Relaxed point defects in K2Li2TiO4 (P21/c)

Each is one defect in a periodic cell, named by the atoms that it adds and removes. Nearby atoms may have rearranged, and its site needn't be the most stable one. Unless it was free, the lattice is the bulk crystal's, which may come from another functional.

Ti in place of one Li atom (K16Li15O32Ti9, charge +3), loosely relaxed in r2SCAN:
72
Lattice="5.638 -8.3264 -0.0359 5.638 8.3264 -0.0359 1.9325 0 10.8657" pbc="T T T"
K 6.437 -5.926 0.667
Li 4.619 -0.153 0.743
Li 10.275 -0.163 0.692
Ti 1.879 -1.723 0.826
Ti 7.537 -1.642 0.83
O 9.296 1.579 0.888
K 6.51 2.425 0.896
O 3.65 1.669 0.983
O 0.898 -0.203 1.178
O 6.538 -0.201 1.178
O 6.838 5.006 1.343
O 6.768 -3.32 1.501
O 3.479 -1.365 1.643
K 3.813 -4.219 1.689
O 9.083 -1.358 1.689
K 4.239 4.249 1.737
Li 2.625 0.47 2.027
Li 8.332 0.52 2.146
Li 6.76 4.656 3.23
Ti 6.787 -3.623 3.277
K 11.022 0.004 3.425
K 5.29 0.198 3.477
O 6.039 -5.27 3.642
O 5.901 2.826 3.739
O 8.389 -4.216 4.033
O 2.546 0.847 3.997
O 8.261 0.912 3.999
O 8.5 3.984 4.141
O 5.891 -2.465 4.338
K 2.884 -1.722 4.349
O 5.795 5.822 4.44
Ti 7.516 2.477 4.533
Ti 7.625 -5.937 4.551
Li 4.861 4.091 4.62
Li 4.598 -4.41 4.684
K 8.746 -1.503 4.683
Li 8.462 -3.99 6.247
Li 8.381 4.317 6.168
O 7.523 -5.814 6.297
Ti 5.68 -2.458 6.296
Ti 5.682 5.865 6.266
O 7.458 2.549 6.354
O 4.702 -3.963 6.534
K 10.223 1.673 6.504
O 4.652 4.355 6.539
K 4.765 1.705 6.58
O 5.011 -0.902 6.827
O 10.578 -0.89 6.763
O 7.251 -2.836 7.067
O 7.261 5.502 7.09
K 2.254 -0.123 7.331
K 7.79 0.019 7.335
Li 6.475 -4.687 7.59
Li 6.501 3.682 7.573
Li 10.54 -0.531 8.66
Li 4.91 -0.49 8.77
K 9.236 -4.2 8.928
K 9.153 4.085 8.936
O 9.704 1.295 9.141
O 4.076 1.334 9.226
O 6.374 -5.067 9.428
O 6.341 3.295 9.438
O 12.295 0.157 9.572
O 6.649 0.18 9.668
K 6.669 -2.474 9.826
K 6.757 5.856 9.796
O 3.914 -1.676 9.873
O 9.572 -1.685 9.914
Ti 11.309 1.654 9.929
Li 8.529 0.13 10.037
Ti 5.679 1.704 10.022
Li 2.912 0.072 10.057

Ti in place of one Li atom (K16Li15O32Ti9, charge +2, atomic moments summing to 0.9 μB), loosely relaxed in r2SCAN:
72
Lattice="5.638 -8.3264 -0.0359 5.638 8.3264 -0.0359 1.9325 0 10.8657" pbc="T T T"
K 6.456 -5.922 0.725
Li 4.63 -0.156 0.74
Li 10.287 -0.152 0.696
Ti 1.881 -1.721 0.832
Ti 7.548 -1.665 0.825
O 9.296 1.594 0.886
K 6.51 2.424 0.917
O 3.669 1.653 0.964
O 0.904 -0.202 1.181
O 6.544 -0.213 1.174
O 6.839 5.005 1.347
O 6.824 -3.34 1.454
O 3.486 -1.373 1.633
O 9.11 -1.341 1.648
K 3.863 -4.213 1.738
K 4.204 4.238 1.781
Li 2.646 0.477 2.065
Li 8.335 0.51 2.132
Li 6.75 4.663 3.245
Ti 6.771 -3.647 3.283
K 11.051 0.075 3.451
K 5.295 0.182 3.491
O 5.956 -5.342 3.68
O 5.904 2.836 3.735
O 2.572 0.855 3.981
O 8.246 0.914 3.988
O 8.446 -4.213 4.101
O 8.483 3.992 4.158
O 5.851 -2.46 4.373
K 2.898 -1.708 4.365
O 5.79 5.834 4.441
Ti 7.596 -5.911 4.545
Ti 7.508 2.48 4.539
K 8.757 -1.536 4.596
Li 4.795 4.08 4.618
Li 4.608 -4.417 4.675
Li 8.448 -4.006 6.201
Li 8.381 4.317 6.171
O 7.502 -5.8 6.33
Ti 5.67 -2.459 6.297
Ti 5.678 5.867 6.265
O 7.445 2.541 6.361
K 4.712 1.71 6.527
K 10.261 1.682 6.469
O 4.683 -3.96 6.556
O 4.661 4.362 6.567
O 4.997 -0.894 6.829
O 10.583 -0.882 6.767
O 7.245 -2.833 7.075
O 7.258 5.505 7.095
K 2.23 -0.091 7.306
K 7.805 0.001 7.299
Li 6.488 -4.688 7.571
Li 6.48 3.682 7.568
Li 4.908 -0.494 8.749
Li 10.539 -0.526 8.659
K 9.201 -4.215 8.916
K 9.15 4.085 8.934
O 9.709 1.301 9.137
O 4.083 1.333 9.218
O 6.372 -5.062 9.431
O 6.355 3.294 9.44
O 6.663 0.176 9.65
O 12.305 0.164 9.573
K 6.679 -2.474 9.83
K 6.747 5.858 9.809
O 3.918 -1.677 9.878
O 9.571 -1.686 9.9
Ti 11.312 1.66 9.928
Li 8.542 0.118 10.034
Ti 5.69 1.697 10.005
Li 2.92 0.077 10.056

One Li vacancy (K32Li31O64Ti16, charge -1), relaxed in r2SCAN:
143
Lattice="1.9325 8.3264 10.8657 -1.9325 8.3264 -10.8657 -11.276 8.3264 0.0718" pbc="T T T"
Ti -11.333 14.943 -9.964
O -3.869 10.008 -9.863
O -12.309 16.449 -9.587
O -9.727 15.29 -9.166
K -9.132 12.532 -8.976
Li -6.448 12.928 -7.56
K -2.212 8.32 -7.281
O -7.274 11.106 -7.076
O -1.704 10.953 -6.927
O -4.994 9.145 -6.8
O -10.64 17.451 -6.738
O -10.314 12.219 -6.611
O -4.692 12.253 -6.625
O -1.81 5.766 -6.412
O -7.462 14.087 -6.383
K -10.292 14.883 -6.404
Ti -5.673 10.746 -6.27
Li -8.43 12.314 -6.176
Li -2.743 12.354 -6.21
Ti -11.312 19.069 -6.178
Ti -1.903 5.835 -4.592
Li -10.419 12.558 -4.619
Li -4.782 12.577 -4.643
Ti -7.556 14.173 -4.563
K -2.908 10.017 -4.459
K -8.583 18.387 -4.451
K -8.566 10.011 -4.374
O -5.801 10.821 -4.45
O -11.37 19.144 -4.347
O -2.92 12.649 -4.157
O -8.545 12.671 -4.18
O -8.187 15.812 -4.071
O -2.578 7.432 -4.03
O -5.957 13.811 -3.764
O -11.573 13.794 -3.743
K -5.358 8.271 -3.545
K -10.98 16.55 -3.54
K -5.352 16.568 -3.55
Li -1.102 3.645 -3.331
Li -6.766 11.99 -3.253
Li -1.125 12.004 -3.317
Li -8.272 16.253 -2.198
Li -8.303 7.849 -2.082
Li -2.68 7.855 -2.147
Li -2.678 16.204 -2.055
K -9.726 12.421 -1.763
K -4.084 12.435 -1.824
K -9.729 20.758 -1.833
O -3.495 9.681 -1.651
O -9.092 18.063 -1.664
O -9.109 9.669 -1.623
O -1.215 3.316 -1.452
O -1.211 11.654 -1.395
O -0.909 8.547 -1.252
O -6.835 11.63 -1.349
O -6.795 19.977 -1.349
O -6.538 8.532 -1.161
O -6.523 16.873 -1.197
K -0.877 5.872 -1.057
K -0.882 14.226 -1.067
O -9.32 15.129 -1.118
K -6.501 5.884 -0.998
O -3.672 6.695 -0.957
K -6.521 14.219 -1.002
Ti -1.89 10.049 -0.868
O -3.683 15.015 -0.924
Li -4.652 8.469 -0.754
Ti -7.527 10.036 -0.8
Li -10.291 16.855 -0.815
Ti -7.502 18.384 -0.828
Li -10.288 8.491 -0.711
Li -4.65 16.799 -0.736
Li -0.993 8.191 0.728
Ti -9.4 14.959 0.693
Li -6.635 8.193 0.822
Li -6.625 16.534 0.789
Li -0.985 16.539 0.789
Ti -3.763 6.623 0.864
Ti -3.768 14.955 0.894
O -7.627 9.956 1.023
O -1.981 9.975 0.954
K -4.8 10.786 1.036
O -10.086 13.336 1.013
O -7.637 18.296 0.99
K -10.412 19.1 1.057
K -4.72 19.115 1.054
O -4.746 8.133 1.234
O -10.39 16.436 1.19
K -10.381 10.786 1.319
O -4.75 16.467 1.255
O -4.455 5.04 1.427
O -4.431 13.346 1.434
O -7.8 15.258 1.54
O -10.077 21.671 1.46
O -2.162 7.001 1.652
O -2.156 15.316 1.668
K -7.286 12.529 1.92
K -1.569 12.559 1.852
K -1.315 4.399 2.028
Li -2.975 8.814 2.137
Li -8.633 17.084 2.131
Li -8.597 8.778 2.228
Li -2.956 17.149 2.17
Li -4.511 12.946 3.313
Li -10.154 21.26 3.347
K -0.358 8.413 3.497
K -5.924 8.367 3.62
K -6.027 16.606 3.635
O 0.307 11.115 3.741
O -5.299 11.118 3.786
O -3.037 9.163 4.039
K -8.895 14.631 4.036
O -8.756 17.41 4.043
O -2.73 12.271 4.229
O -8.256 12.136 4.346
K -2.796 6.589 4.415
K -2.73 14.916 4.439
O -0.169 5.897 4.531
O -5.468 14.102 4.511
Ti -3.71 10.761 4.596
Ti -9.376 19.036 4.604
Li -6.437 12.345 4.717
Li -0.851 12.319 4.65
Li -2.838 12.603 6.223
Ti -0.08 5.88 6.333
Li -8.448 12.617 6.252
Ti -5.598 14.192 6.329
O -3.815 10.828 6.417
O -9.474 19.105 6.427
K -0.968 10.007 6.494
O -0.95 12.652 6.636
O -6.564 12.687 6.724
O -6.22 15.801 6.907
O -0.709 7.465 6.973
O -9.687 13.83 7.074
O -3.989 13.825 7.118
K -9.038 16.497 7.306
Li -4.803 11.999 7.61
K -2.116 12.441 9.021
O -1.543 9.694 9.281
O 1.038 8.543 9.666
O -7.38 15.009 9.946
Ti 0.075 10.065 10.043

One K vacancy (K31Li32O64Ti16, charge -1), relaxed in r2SCAN:
143
Lattice="1.9325 8.3264 10.8657 -1.9325 8.3264 -10.8657 -11.276 8.3264 0.0718" pbc="T T T"
O -3.932 9.973 -9.88
Ti -11.35 14.949 -9.925
O -12.327 16.457 -9.545
O -9.745 15.308 -9.131
K -9.151 12.551 -8.958
Li -6.461 12.97 -7.551
O -1.566 11.18 -7.165
K -2.276 8.523 -7.104
O -7.292 11.175 -7.116
O -5.117 9.15 -6.857
O -10.576 17.537 -6.759
O -10.333 12.302 -6.582
O -4.693 12.26 -6.628
O -1.817 5.82 -6.379
O -7.454 14.136 -6.367
K -10.311 14.961 -6.356
Ti -5.712 10.774 -6.282
Li -8.438 12.361 -6.172
Ti -11.267 19.144 -6.24
Li -2.797 12.179 -6.109
Ti -1.909 5.862 -4.552
Li -4.786 12.546 -4.626
Li -10.427 12.623 -4.592
O -5.917 10.87 -4.478
Ti -7.554 14.201 -4.547
K -8.575 10.033 -4.371
K -8.585 18.374 -4.379
O -11.302 19.231 -4.424
O -8.553 12.703 -4.177
O -2.908 12.686 -4.213
O -2.57 7.444 -3.989
O -8.221 15.806 -4.007
O -11.582 13.817 -3.682
O -5.959 13.828 -3.747
K -5.102 8.517 -3.584
K -5.377 16.595 -3.56
K -11.158 16.707 -3.544
Li -1.257 11.845 -3.362
Li -1.119 3.667 -3.287
Li -6.809 12.02 -3.262
Li -8.318 7.841 -2.103
Li -2.68 7.892 -2.122
Li -8.345 16.175 -2.121
Li -2.688 16.158 -2.136
K -4.075 12.36 -1.892
K -9.77 20.751 -1.857
K -9.712 12.443 -1.8
O -9.139 9.665 -1.605
O -9.135 18.005 -1.612
O -3.528 9.687 -1.483
O -1.201 3.288 -1.392
O -6.877 11.637 -1.366
O -1.221 11.621 -1.374
O -6.848 19.964 -1.369
O -6.545 8.526 -1.184
O -0.919 8.517 -1.176
O -6.55 16.855 -1.19
K -6.511 5.893 -1.006
K -0.884 5.877 -1.028
K -6.492 14.201 -1.001
K -0.895 14.187 -1.048
O -3.681 14.988 -0.961
O -3.655 6.68 -0.923
O -9.291 15.01 -0.914
Ti -7.534 10.027 -0.817
Ti -1.892 10.033 -0.787
Li -4.661 16.776 -0.764
Ti -7.53 18.365 -0.824
Li -4.679 8.425 -0.725
Li -10.295 8.451 -0.697
Li -10.302 16.779 -0.731
Li -6.654 8.191 0.83
Li -0.99 8.185 0.803
Li -6.648 16.521 0.8
Li -0.994 16.514 0.836
Ti -3.761 6.616 0.894
Ti -9.393 14.949 0.906
Ti -3.783 14.93 0.861
O -7.63 9.964 1.005
O -1.931 9.971 1.044
K -4.77 10.763 1.023
O -7.628 18.299 0.998
K -4.78 19.099 1.044
K -10.418 10.777 1.07
K -10.415 19.106 1.075
O -4.767 16.443 1.206
O -4.76 8.115 1.255
O -10.375 16.456 1.273
O -4.444 5.014 1.423
O -4.466 13.337 1.422
O -10.078 13.353 1.44
O -10.088 21.671 1.484
O -2.163 6.979 1.703
O -7.795 15.31 1.711
O -2.191 15.294 1.666
K -1.549 4.23 1.921
K -7.215 12.544 1.889
K -1.567 12.568 1.886
Li -3.004 17.113 2.146
Li -8.624 8.816 2.22
Li -2.96 8.804 2.192
Li -8.61 17.136 2.189
Li -10.17 12.983 3.349
Li -4.519 12.98 3.32
Li -10.173 21.316 3.375
K -5.918 8.383 3.628
K -0.282 8.378 3.576
K -5.92 16.705 3.593
O -5.326 11.149 3.804
O 0.295 11.151 3.778
O -3.057 9.174 4.091
O -8.701 17.52 4.074
O -8.354 12.33 4.254
O -2.748 12.296 4.251
O 0.137 5.815 4.467
K -2.688 6.572 4.48
O -5.493 14.151 4.508
K -8.362 14.957 4.506
K -2.715 14.955 4.477
Ti -3.732 10.787 4.613
Ti -9.378 19.114 4.638
Li -6.482 12.382 4.702
Li -0.864 12.368 4.677
Li -2.849 12.632 6.246
Ti 0.016 5.857 6.287
Li -8.48 12.642 6.271
Ti -5.597 14.227 6.332
O -3.838 10.858 6.434
K -0.996 10.03 6.455
O -9.476 19.162 6.46
O -6.571 12.709 6.684
O -0.964 12.668 6.667
O -0.667 7.467 6.838
O -6.356 15.791 6.87
O -4.002 13.863 7.139
O -9.653 13.856 7.152
K -9.089 16.586 7.374
Li -4.838 12.027 7.604
K -2.134 12.441 9.034
O -1.557 9.664 9.222
O 1.025 8.513 9.682
Ti 0.042 10.022 10.032
O -7.382 15.015 9.983
